Relaxed crystal structures

MoRhSi (Pnma), no spin, relaxed in r2SCAN:
{"group": "Pnma", "cell": {"a": 6.201, "b": 3.78, "c": 7.109}, "sites": [["Mo", "4c", 0.028, 0.25, 0.1678], ["Rh", "4c", 0.146, 0.25, 0.5612], ["Si", "4c", 0.2636, 0.25, 0.8757]]}

RhPtSi (Pnma), relaxed in r2SCAN:
{"group": "Pnma", "cell": {"a": 5.797, "b": 3.889, "c": 7.389}, "sites": [["Rh", "4c", 0.0262, 0.25, 0.173], ["Pt", "4c", 0.147, 0.25, 0.5718], ["Si", "4c", 0.2302, 0.25, 0.8866]]}

RhPtSi (Pnma), no spin, relaxed in r2SCAN:
{"group": "Pnma", "cell": {"a": 5.772, "b": 3.909, "c": 7.328}, "sites": [["Pt", "4c", 0.0333, 0.25, 0.1779], ["Rh", "4c", 0.1512, 0.25, 0.5709], ["Si", "4c", 0.2454, 0.25, 0.8845]]}

NiPdSi (Pnma), no spin, relaxed in r2SCAN:
{"group": "Pnma", "cell": {"a": 6.102, "b": 3.543, "c": 6.909}, "sites": [["Pd", "4c", 0.0359, 0.25, 0.1639], ["Ni", "4c", 0.1345, 0.25, 0.5632], ["Si", "4c", 0.2666, 0.25, 0.8698]]}

NiPdSi (P4/nmm), no spin, relaxed in r2SCAN:
{"group": "P4/nmm", "origin": 2, "cell": {"a": 3.534, "c": 6.039}, "sites": [["Ni", "2a", 0.75, 0.25, 0], ["Pd", "2c", 0.25, 0.25, 0.6348], ["Si", "2c", 0.25, 0.25, 0.241]]}
